Zr5In2C3 (R-3m)

This crystal was derived from Zr5Ga2C3 (R-3m; itself a constructed crystal) by replacing Ga by Zn, then replacing Zn by In.

How was it computed?
Structure relaxed by r2SCAN in a DFT program. Relaxed separately: PBEsol and the machine-learned potential PET-OMAD-S.

Computing times, on virtual CPUs of a shared AMD EPYC server
Method | k-points | One run
r2SCAN | 10×10×10 | 2.5 min on 1 CPU
PBEsol | 10×10×10 | 85 s on 1 CPU
r2SCAN+SOC | 10×10×10 | 78 s on 4 CPUs
HSE06 | 10×10×10 | 63 s on 16 CPUs
PET-OMAD-S | n/a | under 1 s on 1 CPU
One run is the wall time to compute the 10-atom cell from scratch, at fixed geometry with those k-points, plus any analysis of its bands, orbitals and charges, which differs between methods.

The formation energy's elemental references include diamond-cubic C. The density of states is a broadened average over interpolated bands, and can be 20% or more from the value at the Fermi level itself.

Where are the atoms?
The crystal is trigonal, R-3m (No. 166, hexagonal axes), with a = 3.363 Å, c = 53.149 Å. Its sites are C 3b (0, 0, 1/2), 6c (0, 0, 0.3600); In 6c (0, 0, 0.0960); Zr 3a (0, 0, 0), 6c (0, 0, 0.1900), 6c (0, 0, 0.2850).

What does the calculation predict?
Property | Method and value
Formation energy (eV/atom) | r2SCAN gives −0.924, PBEsol gives −0.834, PET-OMAD-S gives −0.833
Volume per atom (Å³) | r2SCAN gives 17.35, PBEsol gives 16.90, PET-OMAD-S gives 16.90
Bulk modulus (GPa) | PET-OMAD-S gives 122
Density of states at E_F (states/eV per atom) | r2SCAN gives 0.24, PBEsol gives 0.27

It has no band gap in r2SCAN, and the states at the Fermi level are mainly Zr d. It has none in HSE06 either.

What is known of its stability?
At 0 K, PET-OMAD-S finds no imaginary vibration in a supercell of 40 atoms.